Relaxed structures from a DFT study of Hf on Ga's site in GaAl7N8 (Cm)

They can include metastable forms and reference structures, such as a clean host or a free molecule. Learned potentials proposed many of the starting structures, and made any amorphous part.

A periodic cell (Al28Ga3HfN32, net moment 1 μB), relaxed in HSE06:
64
Lattice="-5.0094 -6.2314 -5.3961 5.0094 -6.2314 5.3961 -5.0098 -6.2314 5.3975" pbc="T T T"
Hf -4.937 -6.229 -5.268
Al -5.038 -7.735 -2.71
N -4.392 -9.329 -1.848
Al -2.497 -9.341 -1.805
N -4.378 -6.23 -1.755
Al -2.494 -6.229 -1.789
Al -2.498 -3.117 -1.805
N -6.972 -12.461 0.006
N -1.898 -9.354 0.006
N -6.936 -9.324 -0.012
Ga -4.998 -9.331 -0.029
Al -4.985 -6.229 0.015
N -1.943 -6.229 0.011
N -1.898 -3.105 0.005
Al -7.432 -10.853 0.929
N -4.425 -10.928 0.911
Al -2.528 -10.906 0.911
N -4.389 -7.771 0.911
Al -2.501 -7.792 0.906
N 0.617 -7.79 0.913
Al -2.501 -4.667 0.906
N 0.617 -4.668 0.913
N 0.717 -10.736 0.954
N 0.717 -1.723 0.954
N -6.878 -14.015 2.721
Al -4.988 -14.016 2.705
N -1.94 -14.038 2.709
Al -0.029 -10.955 2.686
N -6.878 -10.906 2.721
Al -4.987 -10.905 2.706
N -1.94 -10.884 2.709
Al -5.019 -7.795 2.67
N -1.898 -7.794 2.699
Al 0.003 -7.804 2.691
N -1.898 -4.665 2.699
Al 0.003 -4.655 2.692
N 0.617 -9.361 3.547
N -4.399 -6.229 3.482
N -4.423 -15.586 3.596
Al -2.518 -15.585 3.598
N -4.382 -12.461 3.563
Al -2.49 -12.461 3.594
N -4.423 -9.335 3.596
Al -2.519 -9.336 3.597
Al -2.485 -6.229 3.56
N 0.561 -6.229 3.58
Al 2.465 -6.229 3.554
N 2.988 -6.23 5.349
Al -4.998 -15.525 5.392
Ga -5.014 -12.461 5.391
N -1.888 -12.461 5.393
Al -4.998 -9.397 5.392
N -1.927 -9.366 5.384
Ga 0.01 -9.359 5.367
Al 0 -6.23 5.387
Al -2.5 -14.009 6.288
Al -2.5 -10.913 6.288
N 0.62 -10.918 6.308
Al -2.423 -7.838 6.325
N 0.584 -7.763 6.307
Al 2.481 -7.785 6.307
N -1.91 -14.02 8.084
N -1.91 -10.902 8.084
Al -0.01 -10.895 8.067

A periodic cell (Al28Ga3HfN32, charge -1, net moment 2 μB), relaxed in HSE06:
64
Lattice="-5.0094 -6.2314 -5.3961 5.0094 -6.2314 5.3961 -5.0098 -6.2314 5.3975" pbc="T T T"
Al -5.035 -7.818 -2.584
N -4.396 -9.372 -1.766
Al -2.507 -9.344 -1.792
N -4.435 -6.223 -1.768
Al -2.531 -6.238 -1.801
Al -2.492 -3.108 -1.8
N -6.976 -12.443 0.009
Ga -5.024 -9.355 0.046
N -6.973 -9.337 -0.006
N -1.917 -9.347 0.007
Al -0.011 -9.325 0.009
N -1.979 -6.235 0.001
Ga -0.026 -6.209 -0.009
N -1.937 -3.128 0.003
N -4.411 -10.956 0.92
Al -7.515 -10.868 0.931
Al -2.505 -10.91 0.908
N -4.421 -7.769 0.947
Al -2.53 -7.796 0.909
N 0.602 -7.79 0.895
Al -2.515 -4.668 0.904
N 0.589 -4.627 0.889
N 0.632 -10.784 0.971
N 0.667 -1.729 1.145
N -6.897 -14.019 2.72
Al -5.01 -14.011 2.707
N -1.924 -14.026 2.711
N -6.916 -10.918 2.714
Al -5.016 -10.948 2.688
N -1.898 -10.901 2.703
Al -0.006 -10.886 2.715
N -1.878 -7.806 2.678
Al 0.011 -7.788 2.674
N -1.881 -4.654 2.689
Al 0.007 -4.649 2.68
Al -5.021 -7.795 2.79
N -4.328 -6.106 3.322
N -4.404 -9.44 3.54
Al -2.476 -6.247 3.543
N -4.431 -15.562 3.596
Al -2.527 -15.589 3.591
N -4.39 -12.476 3.563
Al -2.496 -12.455 3.596
Al -2.533 -9.332 3.593
N 0.624 -9.326 3.553
N 0.567 -6.224 3.578
Al 2.481 -6.242 3.589
Al -5.019 -9.272 5.346
Hf -4.818 -6.384 5.298
N -1.913 -12.456 5.399
Al -0.005 -12.458 5.433
N -1.942 -9.361 5.385
Ga -0.005 -9.326 5.363
Al -0.017 -6.228 5.384
N 3.02 -6.229 5.388
Al -2.517 -14.009 6.288
Al -2.535 -10.901 6.285
N 0.601 -10.893 6.269
Al -2.496 -7.833 6.31
N 0.588 -7.751 6.316
Al 2.497 -7.793 6.286
Al -0.033 -10.827 8.019
N -1.937 -14.02 8.071
N -1.934 -10.895 8.084

A periodic cell (Al28Ga3HfN32, charge -3, net moment 2 μB), relaxed in HSE06:
64
Lattice="-5.0094 -6.2314 -5.3961 5.0094 -6.2314 5.3961 -5.0098 -6.2314 5.3975" pbc="T T T"
Al -5.007 -7.8 -2.677
Al -7.52 -9.39 -1.831
N -4.405 -9.328 -1.784
Al -2.527 -9.329 -1.798
N -4.44 -6.241 -1.757
Al -2.538 -6.241 -1.779
Al -2.528 -3.154 -1.798
N -6.976 -9.384 -0.04
Ga -5.041 -9.327 0.034
N -1.967 -9.328 0.016
N -2.002 -6.241 0.019
Ga -0.049 -6.24 -0.021
N -1.967 -3.154 0.015
N -6.805 -12.473 0.052
N -2.209 -12.472 0.101
N 0.56 -7.851 0.827
N 0.562 -4.631 0.828
Al -7.481 -10.922 0.93
N -4.431 -10.906 0.946
Al -2.547 -10.883 0.925
N 0.681 -10.824 1.017
N -4.449 -7.755 0.973
Al -2.543 -7.787 0.956
Al -2.543 -4.695 0.956
N 0.681 -1.657 1.017
N -6.903 -14 2.74
Al -5.014 -14.041 2.714
N -1.898 -14.04 2.71
N -6.902 -10.945 2.74
Al -5.014 -10.904 2.714
N -1.898 -10.905 2.709
Al 0.003 -10.913 2.719
N -1.773 -7.848 2.671
Al 0.111 -7.833 2.659
N -1.772 -4.634 2.67
Al 0.11 -4.649 2.659
Al -5.125 -7.69 2.819
N -3.944 -6.237 3.402
N -4.393 -12.473 3.543
N -4.397 -15.575 3.557
Al -2.499 -12.472 3.574
N -4.396 -9.37 3.558
N 0.604 -9.385 3.612
Al -2.51 -9.324 3.566
Al -2.182 -6.24 3.583
N 0.604 -6.241 3.553
Al 2.698 -6.243 3.557
Al -5.053 -15.692 5.343
Al -5.053 -9.253 5.342
N -1.943 -12.473 5.378
Al -0.033 -12.473 5.447
Ga -0.032 -9.387 5.43
N -1.967 -9.33 5.357
Al 0.139 -6.241 5.395
Al -2.576 -14.068 6.226
Al -2.574 -10.878 6.228
Al -2.472 -7.792 6.326
N 0.578 -7.808 6.342
Al 2.463 -7.831 6.321
N 0.561 -10.959 6.367
N -2.081 -14.155 7.979
N -2.075 -10.793 7.981
Al -0.111 -11.023 8.212
Hf -0.049 -12.473 10.495

A periodic cell (Al28Ga3HfN32, charge -2, net moment 3 μB), relaxed in HSE06:
64
Lattice="-5.0094 -6.2314 -5.3961 5.0094 -6.2314 5.3961 -5.0098 -6.2314 5.3975" pbc="T T T"
Al -4.994 -7.793 -2.672
Al -7.51 -9.355 -1.817
N -4.392 -9.345 -1.804
Al -2.506 -9.346 -1.795
N -4.427 -6.23 -1.76
Al -2.528 -6.23 -1.782
N -6.885 -12.461 0.01
N -6.973 -9.358 -0.02
Ga -5.034 -9.331 0.015
N -1.96 -9.326 0.017
N -1.987 -6.229 0.017
Ga -0.031 -6.23 -0.009
N -1.96 -3.132 0.016
N -2.213 -12.461 0.097
Al -7.488 -10.903 0.933
N -4.448 -10.913 0.939
Al -2.561 -10.867 0.935
N -4.435 -7.762 0.944
Al -2.535 -7.783 0.932
N 0.578 -7.838 0.858
Al -2.535 -4.675 0.932
N 0.578 -4.622 0.858
N 0.681 -10.817 1.016
N 0.68 -1.643 1.016
N -6.902 -14.005 2.739
Al -5.013 -14.015 2.716
N -1.888 -14.024 2.709
N -6.901 -10.918 2.739
Al -5.013 -10.907 2.716
N -1.888 -10.899 2.709
Al 0.015 -10.898 2.723
N -1.826 -7.824 2.68
Al 0.055 -7.81 2.663
Al 0.055 -4.651 2.663
N -1.826 -4.635 2.68
Al -5.058 -7.773 2.778
N -4.119 -6.23 3.334
N -4.382 -15.54 3.568
N -4.386 -12.461 3.554
Al -2.489 -12.461 3.584
N -4.382 -9.382 3.568
Al -2.5 -9.336 3.578
N 0.617 -9.346 3.592
Al 2.502 -9.345 3.601
Al -2.322 -6.23 3.553
N 0.594 -6.23 3.56
Al 2.563 -6.229 3.597
Al -5.045 -15.674 5.356
N -1.93 -12.461 5.387
Al -0.02 -12.461 5.438
Ga -0.025 -9.36 5.411
N -1.964 -9.333 5.375
Al -5.045 -9.249 5.356
Al 0.062 -6.23 5.388
Al -2.55 -14.036 6.258
Al -2.55 -10.886 6.257
N 0.574 -10.928 6.34
Al -2.479 -7.788 6.329
N 0.561 -7.778 6.335
Al 2.448 -7.823 6.331
N -1.984 -14.061 8.029
N -1.984 -10.861 8.028
Al -0.049 -10.917 8.175
Hf -0.106 -12.462 10.548

A periodic cell (Al28Ga3HfN32, charge +1), relaxed in DD-RSH-CAM:
64
Lattice="-5.0094 -6.2314 -5.3961 5.0094 -6.2314 5.3961 -5.0098 -6.2314 5.3975" pbc="T T T"
Al -5.007 -7.817 -2.654
N -4.375 -9.364 -1.83
Al -2.481 -9.352 -1.798
N -4.417 -6.23 -1.813
Al -2.509 -6.229 -1.805
Al -2.482 -3.107 -1.799
Hf -9.956 -12.457 0
Al -5.018 -12.46 0.003
Ga -5.009 -9.351 -0.009
N -1.901 -9.353 0.004
N -6.959 -9.336 -0.006
Al 0.001 -9.299 0.002
Al -5.003 -6.229 -0.005
N -1.959 -6.229 -0.006
Ga -0.006 -6.23 -0.004
Al 0.001 -3.163 0.002
N -1.901 -3.105 0.003
Al -7.461 -10.868 0.932
N -4.413 -10.937 0.929
Al -2.529 -10.881 0.92
N -4.388 -7.763 0.893
Al -2.497 -7.79 0.895
N 0.624 -7.803 0.917
Al -2.498 -4.668 0.894
N 0.623 -4.658 0.917
N 0.65 -10.793 0.966
N 0.648 -1.666 0.964
Al -5.008 -7.809 2.647
N -6.898 -14.019 2.717
Al -5.002 -14.016 2.714
N -1.897 -14.026 2.699
N -6.898 -10.902 2.717
Al -5.002 -10.906 2.714
N -1.898 -10.897 2.7
Al 0.001 -10.875 2.742
N -1.89 -7.799 2.689
Al 0.007 -7.791 2.689
N -1.89 -4.659 2.688
Al 0.007 -4.67 2.69
N -4.352 -6.231 3.464
Al -2.44 -6.229 3.545
N -4.414 -15.587 3.6
Al -2.509 -15.581 3.592
N -4.378 -12.461 3.56
Al -2.482 -12.462 3.596
N -4.415 -9.334 3.6
Al -2.508 -9.341 3.591
N 0.633 -9.327 3.566
N 0.57 -6.231 3.595
Al 2.463 -6.229 3.563
N -1.897 -12.461 5.392
N -1.951 -9.354 5.391
Ga -0.001 -9.341 5.387
N -1.966 -6.23 5.397
N 3.028 -6.231 5.391
Al -2.495 -14.007 6.294
Al -2.496 -10.915 6.294
N 0.62 -10.928 6.292
Al -2.454 -7.822 6.328
N 0.592 -7.754 6.325
Al 2.476 -7.811 6.317
Al 0.001 -10.882 8.047
N -1.896 -14.011 8.095
N -1.897 -10.911 8.095

A periodic cell (Al28Ga3HfN32, net moment 1 μB), relaxed in DD-RSH-CAM:
64
Lattice="-5.0094 -6.2314 -5.3961 5.0094 -6.2314 5.3961 -5.0098 -6.2314 5.3975" pbc="T T T"
Al -5.002 -7.804 -2.678
N -4.383 -9.358 -1.841
Al -2.493 -9.35 -1.808
N -4.417 -6.228 -1.795
Al -2.511 -6.226 -1.8
Al -2.482 -3.105 -1.792
N -6.961 -12.457 -0.003
N -6.943 -9.337 -0.012
Ga -5.002 -9.345 -0.021
N -1.941 -9.329 -0.001
N -1.963 -6.224 -0.002
N -1.908 -3.114 0.008
Al 0 -3.146 0.003
Al -7.441 -10.865 0.941
N -4.42 -10.935 0.921
Al -2.53 -10.885 0.894
N -4.398 -7.765 0.889
Al -2.507 -7.783 0.894
N 0.606 -7.838 0.891
Al -2.519 -4.669 0.908
N 0.608 -4.665 0.898
N 0.709 -10.779 1.03
N 0.626 -1.655 0.954
Al -5.002 -7.817 2.643
N -6.904 -14.011 2.707
Al -5 -13.999 2.697
N -1.885 -14.015 2.693
N -6.881 -10.9 2.73
Al -4.993 -10.907 2.711
N -1.89 -10.896 2.687
N -1.871 -7.811 2.677
Al 0.018 -7.809 2.672
N -1.877 -4.656 2.688
Al 0.014 -4.665 2.676
Al 0.016 -10.873 2.755
N -4.289 -6.279 3.415
Al -2.416 -6.24 3.536
Al -2.497 -15.567 3.583
N -4.377 -15.528 3.561
N -4.375 -12.454 3.554
Al -2.48 -12.461 3.586
N -4.414 -9.342 3.591
Al -2.508 -9.34 3.581
N 0.636 -9.327 3.589
N 0.565 -6.234 3.577
Al 2.465 -6.217 3.568
Hf -4.948 -18.587 5.327
Al -5.032 -15.622 5.346
Ga -5.018 -12.481 5.386
N -1.904 -12.463 5.387
Al 0.003 -12.453 5.41
N -1.958 -9.348 5.38
Ga -0.008 -9.348 5.41
N 2.987 -6.252 5.396
Al 0.001 -6.232 5.388
Al -2.514 -14.018 6.282
Al -2.513 -10.91 6.275
N 0.596 -10.926 6.334
Al -2.488 -7.814 6.315
N 0.588 -7.751 6.315
Al 2.477 -7.809 6.313
N -1.899 -14.009 8.089
N -1.941 -10.903 8.063
Al -0.029 -10.886 8.149

A periodic cell (Al28Ga3HfN32, charge -1, net moment 2 μB), relaxed in DD-RSH-CAM:
64
Lattice="-5.0094 -6.2314 -5.3961 5.0094 -6.2314 5.3961 -5.0098 -6.2314 5.3975" pbc="T T T"
Al -5.032 -7.82 -2.587
N -4.395 -9.372 -1.769
Al -2.506 -9.345 -1.792
N -4.435 -6.223 -1.769
Al -2.531 -6.237 -1.801
Al -2.492 -3.107 -1.801
N -6.978 -12.443 0.01
Ga -5.022 -9.354 0.043
N -6.973 -9.337 -0.006
N -1.918 -9.347 0.008
Al -0.01 -9.325 0.011
N -1.979 -6.235 0.001
Ga -0.024 -6.21 -0.009
N -1.939 -3.128 0.003
N -4.413 -10.956 0.922
Al -7.515 -10.866 0.931
Al -2.507 -10.912 0.908
N -4.42 -7.767 0.945
Al -2.529 -7.794 0.908
N 0.602 -7.791 0.897
Al -2.516 -4.668 0.903
N 0.591 -4.627 0.892
N 0.635 -10.779 0.974
N 0.668 -1.73 1.145
N -6.896 -14.019 2.722
Al -5.01 -14.011 2.707
N -1.922 -14.026 2.711
N -6.915 -10.917 2.715
Al -5.015 -10.947 2.689
N -1.898 -10.901 2.702
Al -0.006 -10.884 2.714
N -1.879 -7.805 2.678
Al 0.009 -7.789 2.675
N -1.881 -4.653 2.687
Al 0.006 -4.648 2.68
Al -5.021 -7.794 2.785
N -4.327 -6.108 3.321
N -4.404 -9.439 3.541
Al -2.475 -6.245 3.541
N -4.431 -15.562 3.595
Al -2.527 -15.588 3.591
N -4.389 -12.476 3.561
Al -2.495 -12.455 3.595
Al -2.533 -9.332 3.593
N 0.623 -9.326 3.553
N 0.564 -6.225 3.578
Al 2.478 -6.242 3.589
Al -5.019 -9.274 5.349
Hf -4.818 -6.384 5.297
N -1.914 -12.456 5.398
Al -0.005 -12.458 5.431
N -1.945 -9.361 5.386
Ga -0.004 -9.328 5.365
Al -0.015 -6.227 5.386
N 3.012 -6.229 5.388
Al -2.518 -14.01 6.288
Al -2.535 -10.9 6.286
N 0.6 -10.896 6.27
Al -2.496 -7.834 6.313
N 0.586 -7.751 6.318
Al 2.494 -7.792 6.287
Al -0.03 -10.83 8.019
N -1.938 -14.02 8.07
N -1.932 -10.896 8.084

A periodic cell (Al28Ga3HfN32, charge -2, net moment 3 μB), relaxed in DD-RSH-CAM:
64
Lattice="-5.0094 -6.2314 -5.3961 5.0094 -6.2314 5.3961 -5.0098 -6.2314 5.3975" pbc="T T T"
Al -4.993 -7.795 -2.673
Al -7.511 -9.355 -1.814
N -4.391 -9.346 -1.807
Al -2.507 -9.345 -1.795
N -4.43 -6.23 -1.76
Al -2.53 -6.23 -1.78
N -6.879 -12.461 0.01
N -6.971 -9.358 -0.02
Ga -5.031 -9.332 0.013
N -1.959 -9.327 0.018
N -1.986 -6.23 0.017
Ga -0.028 -6.23 -0.01
N -1.959 -3.132 0.018
N -2.207 -12.461 0.093
Al -7.491 -10.902 0.931
N -4.446 -10.912 0.94
Al -2.561 -10.873 0.933
N -4.436 -7.764 0.944
Al -2.537 -7.782 0.931
N 0.577 -7.837 0.861
Al -2.537 -4.677 0.931
N 0.577 -4.623 0.861
N 0.681 -10.811 1.02
N 0.681 -1.649 1.019
N -6.901 -14.003 2.737
Al -5.012 -14.013 2.714
N -1.889 -14.025 2.709
N -6.901 -10.919 2.737
Al -5.012 -10.909 2.714
N -1.889 -10.897 2.709
Al 0.016 -10.896 2.723
N -1.83 -7.822 2.681
Al 0.051 -7.811 2.663
N -1.83 -4.637 2.681
Al 0.051 -4.648 2.663
Al -5.057 -7.772 2.777
N -4.126 -6.23 3.338
N -4.384 -15.539 3.566
N -4.385 -12.461 3.552
Al -2.489 -12.461 3.582
N -4.385 -9.384 3.566
Al -2.502 -9.336 3.582
N 0.618 -9.345 3.589
Al 2.502 -9.346 3.601
Al -2.333 -6.23 3.555
N 0.591 -6.23 3.557
Al 2.56 -6.23 3.595
Al -5.041 -15.672 5.358
N -1.929 -12.461 5.386
Al -0.017 -12.461 5.442
Ga -0.022 -9.36 5.409
Al -5.041 -9.25 5.358
N -1.962 -9.333 5.376
Al 0.069 -6.23 5.39
Al -2.552 -14.038 6.257
Al -2.552 -10.885 6.256
N 0.574 -10.927 6.34
Al -2.482 -7.789 6.327
N 0.563 -7.779 6.336
Al 2.448 -7.818 6.33
N -1.984 -14.063 8.026
N -1.984 -10.859 8.026
Al -0.047 -10.919 8.173
Hf -0.097 -12.461 10.557

A periodic cell (Al28Ga3HfN32, net moment 1 μB), relaxed in DD-RSH-CAM:
64
Lattice="-5.0094 -6.2314 -5.3961 5.0094 -6.2314 5.3961 -5.0098 -6.2314 5.3975" pbc="T T T"
Hf -4.937 -6.229 -5.267
Al -5.038 -7.736 -2.71
N -4.391 -9.328 -1.853
Al -2.496 -9.341 -1.807
N -4.378 -6.23 -1.756
Al -2.494 -6.229 -1.79
Al -2.496 -3.117 -1.807
N -6.969 -12.461 0.008
N -1.9 -9.355 0.005
N -6.937 -9.325 -0.014
Ga -4.997 -9.332 -0.029
Al -4.987 -6.229 0.015
N -1.947 -6.229 0.01
N -1.901 -3.104 0.005
Al -7.435 -10.85 0.928
N -4.425 -10.929 0.915
Al -2.531 -10.906 0.914
N -4.389 -7.769 0.913
Al -2.502 -7.792 0.905
N 0.619 -7.793 0.914
Al -2.502 -4.667 0.905
N 0.619 -4.665 0.914
N 0.717 -10.733 0.954
N 0.716 -1.726 0.954
N -6.878 -14.015 2.72
Al -4.989 -14.015 2.708
N -1.94 -14.041 2.711
Al -0.028 -10.954 2.686
N -6.878 -10.906 2.72
Al -4.989 -10.906 2.708
N -1.94 -10.881 2.711
Al -5.017 -7.792 2.672
N -1.897 -7.795 2.697
Al 0.003 -7.805 2.69
N -1.897 -4.663 2.697
Al 0.003 -4.654 2.691
N 0.618 -9.362 3.543
N -4.391 -6.229 3.481
N -4.424 -15.586 3.596
Al -2.52 -15.586 3.597
N -4.379 -12.461 3.562
Al -2.486 -12.461 3.593
N -4.425 -9.335 3.597
Al -2.521 -9.335 3.597
Al -2.479 -6.229 3.558
N 0.56 -6.229 3.577
Al 2.463 -6.229 3.554
N 2.977 -6.23 5.348
Al -4.999 -15.524 5.394
Ga -5.013 -12.461 5.392
N -1.89 -12.461 5.396
Al -4.999 -9.397 5.394
N -1.928 -9.365 5.382
Ga 0.012 -9.358 5.366
Al 0.004 -6.23 5.387
Al -2.499 -14.012 6.288
Al -2.499 -10.91 6.288
N 0.62 -10.921 6.31
Al -2.425 -7.84 6.324
N 0.584 -7.762 6.311
Al 2.479 -7.785 6.31
N -1.909 -14.019 8.083
N -1.909 -10.903 8.083
Al -0.008 -10.899 8.068

A periodic cell (Al28Ga3HfN32, charge -3, net moment 2 μB), relaxed in DD-RSH-CAM:
64
Lattice="-5.0094 -6.2314 -5.3961 5.0094 -6.2314 5.3961 -5.0098 -6.2314 5.3975" pbc="T T T"
Al -5.005 -7.803 -2.677
Al -7.519 -9.388 -1.829
N -4.403 -9.33 -1.788
Al -2.527 -9.331 -1.8
N -4.438 -6.241 -1.759
Al -2.537 -6.241 -1.779
Al -2.528 -3.152 -1.8
N -6.976 -9.383 -0.039
Ga -5.038 -9.328 0.032
N -1.968 -9.33 0.015
N -2.001 -6.241 0.018
Ga -0.045 -6.24 -0.021
N -1.968 -3.152 0.015
N -6.81 -12.473 0.051
N -2.21 -12.472 0.101
N 0.562 -7.85 0.832
N 0.563 -4.632 0.833
Al -7.482 -10.919 0.931
N -4.431 -10.908 0.947
Al -2.549 -10.885 0.925
N 0.683 -10.817 1.02
N -4.447 -7.754 0.969
Al -2.542 -7.787 0.954
Al -2.542 -4.695 0.953
N 0.682 -1.664 1.019
N -6.901 -14.001 2.74
Al -5.013 -14.039 2.714
N -1.897 -14.04 2.709
N -6.901 -10.945 2.74
Al -5.013 -10.906 2.714
N -1.897 -10.905 2.709
Al 0.004 -10.911 2.719
N -1.778 -7.847 2.671
Al 0.105 -7.832 2.66
N -1.777 -4.635 2.67
Al 0.104 -4.65 2.66
Al -5.12 -7.693 2.814
N -3.949 -6.237 3.401
N -4.392 -12.473 3.542
N -4.395 -15.571 3.559
Al -2.498 -12.472 3.573
N -4.395 -9.374 3.559
N 0.605 -9.383 3.609
Al -2.509 -9.326 3.568
Al -2.191 -6.24 3.581
N 0.599 -6.241 3.555
Al 2.695 -6.243 3.557
Al -5.051 -15.687 5.346
Al -5.051 -9.258 5.345
N -1.944 -12.473 5.378
Al -0.032 -12.473 5.446
Ga -0.029 -9.385 5.428
N -1.967 -9.331 5.358
Al 0.133 -6.241 5.397
Al -2.576 -14.069 6.229
Al -2.574 -10.877 6.231
Al -2.473 -7.795 6.327
N 0.578 -7.806 6.343
Al 2.461 -7.828 6.321
N 0.563 -10.96 6.363
N -2.078 -14.155 7.979
N -2.073 -10.793 7.981
Al -0.107 -11.02 8.207
Hf -0.047 -12.473 10.497

A periodic cell (Al28Ga3HfN32, charge -1), relaxed in DD-RSH-CAM:
64
Lattice="-5.0094 -6.2314 -5.3961 5.0094 -6.2314 5.3961 -5.0098 -6.2314 5.3975" pbc="T T T"
Al -4.995 -7.808 -2.616
N -4.383 -9.359 -1.781
Al -2.494 -9.352 -1.78
N -4.425 -6.227 -1.757
Al -2.523 -6.237 -1.787
N -2.055 -12.435 -0.001
N -6.977 -9.343 -0.019
Ga -5.026 -9.333 0.048
N -1.922 -9.344 0.02
Al -0.008 -9.315 0.013
N -1.979 -6.241 0.01
Ga -0.02 -6.181 -0.01
N -1.994 -3.155 0.002
N -4.429 -10.955 0.905
Al -7.515 -10.879 0.918
Al -2.541 -10.884 0.923
Al -2.545 -7.791 0.931
N 0.587 -7.78 0.887
Al -2.525 -4.683 0.903
N 0.586 -4.579 0.875
N 0.633 -10.783 0.967
N -4.436 -7.762 0.989
N 0.732 -1.646 1.098
N -6.88 -14.024 2.745
Al -4.999 -14.021 2.716
N -1.897 -14.028 2.688
Al -5.006 -10.96 2.679
N -6.914 -10.923 2.709
N -1.869 -10.925 2.688
Al 0.015 -10.895 2.715
N -1.879 -7.803 2.698
Al 0.011 -7.79 2.669
N -1.869 -4.643 2.678
Al 0.014 -4.63 2.659
Al -5.069 -7.829 2.906
N -4.268 -6.117 3.418
N -4.33 -9.493 3.507
Al -2.419 -6.21 3.544
N -4.421 -15.57 3.597
Al -2.514 -15.585 3.581
N -4.379 -12.487 3.555
Al -2.486 -12.463 3.586
Al -2.489 -9.374 3.576
N 0.607 -9.332 3.557
Al 2.497 -9.343 3.588
Al 2.454 -6.253 3.561
N 0.554 -6.218 3.565
Al -5.064 -9.178 5.257
Hf -4.987 -6.383 5.3
N -1.924 -12.452 5.389
Al -0.016 -12.476 5.447
N -1.938 -9.346 5.387
Ga 0.002 -9.347 5.377
N -1.942 -6.233 5.396
Al -0.005 -6.23 5.376
Al -2.534 -14.012 6.268
Al -2.541 -10.888 6.278
N 0.591 -10.923 6.295
Al -2.437 -7.817 6.349
N 0.58 -7.755 6.319
Al 2.474 -7.817 6.28
N -1.994 -14.03 8.042
Al -0.005 -10.861 8.046
N -1.916 -10.908 8.092

A periodic cell (Al28Ga3HfN32, charge -2, net moment 1 μB), relaxed in DD-RSH-CAM:
64
Lattice="-5.0094 -6.2314 -5.3961 5.0094 -6.2314 5.3961 -5.0098 -6.2314 5.3975" pbc="T T T"
Al -4.984 -7.788 -2.638
N -4.391 -9.354 -1.791
Al -2.504 -9.355 -1.784
Al -7.506 -9.342 -1.82
Al -2.519 -6.235 -1.772
N -4.419 -6.229 -1.725
N -6.963 -9.35 -0.02
Ga -5.02 -9.332 0.038
N -1.96 -9.328 0.023
N -1.985 -6.237 0.025
Ga -0.024 -6.204 -0.005
N -1.999 -3.156 0.017
Al -7.482 -10.887 0.941
N -4.433 -10.949 0.913
Al -2.54 -10.889 0.902
Al -2.551 -7.789 0.937
N 0.567 -7.833 0.858
Al -2.543 -4.681 0.923
N 0.572 -4.582 0.858
N 0.705 -10.8 1.049
N -4.446 -7.768 0.989
N 0.727 -1.613 1.091
Al 0.021 -7.817 2.649
Al 0.019 -4.625 2.643
N -6.876 -14.018 2.749
Al -4.992 -14.009 2.714
N -1.881 -14.017 2.684
N -6.886 -10.921 2.737
Al -4.991 -10.949 2.696
N -1.862 -10.927 2.68
Al 0.032 -10.906 2.738
N -1.859 -7.816 2.691
N -1.858 -4.641 2.682
Al -5.068 -7.838 2.888
N -4.213 -6.178 3.357
N -4.32 -9.477 3.52
Al -2.385 -6.223 3.542
N 0.538 -6.224 3.544
Al 2.433 -6.244 3.549
N -4.374 -15.527 3.569
N -4.372 -12.479 3.558
Al -2.481 -12.463 3.581
Al -2.48 -9.372 3.572
N 0.608 -9.336 3.586
Al 2.499 -9.34 3.602
Hf -5.019 -6.271 5.201
Al -5.068 -9.117 5.267
Al -5.041 -15.678 5.363
N -1.934 -12.457 5.387
Ga -0.005 -9.352 5.407
N -1.945 -9.338 5.384
N -1.912 -6.23 5.396
Al 0.017 -6.232 5.373
N 2.886 -6.223 5.38
Al -0.023 -12.47 5.474
Al -2.558 -14.03 6.254
Al -2.56 -10.882 6.262
N 0.568 -10.921 6.342
Al -2.458 -7.801 6.348
N 0.576 -7.754 6.323
Al 2.474 -7.812 6.28
N -2.01 -14.032 8.03
N -1.963 -10.903 8.059
Al -0.031 -10.864 8.148
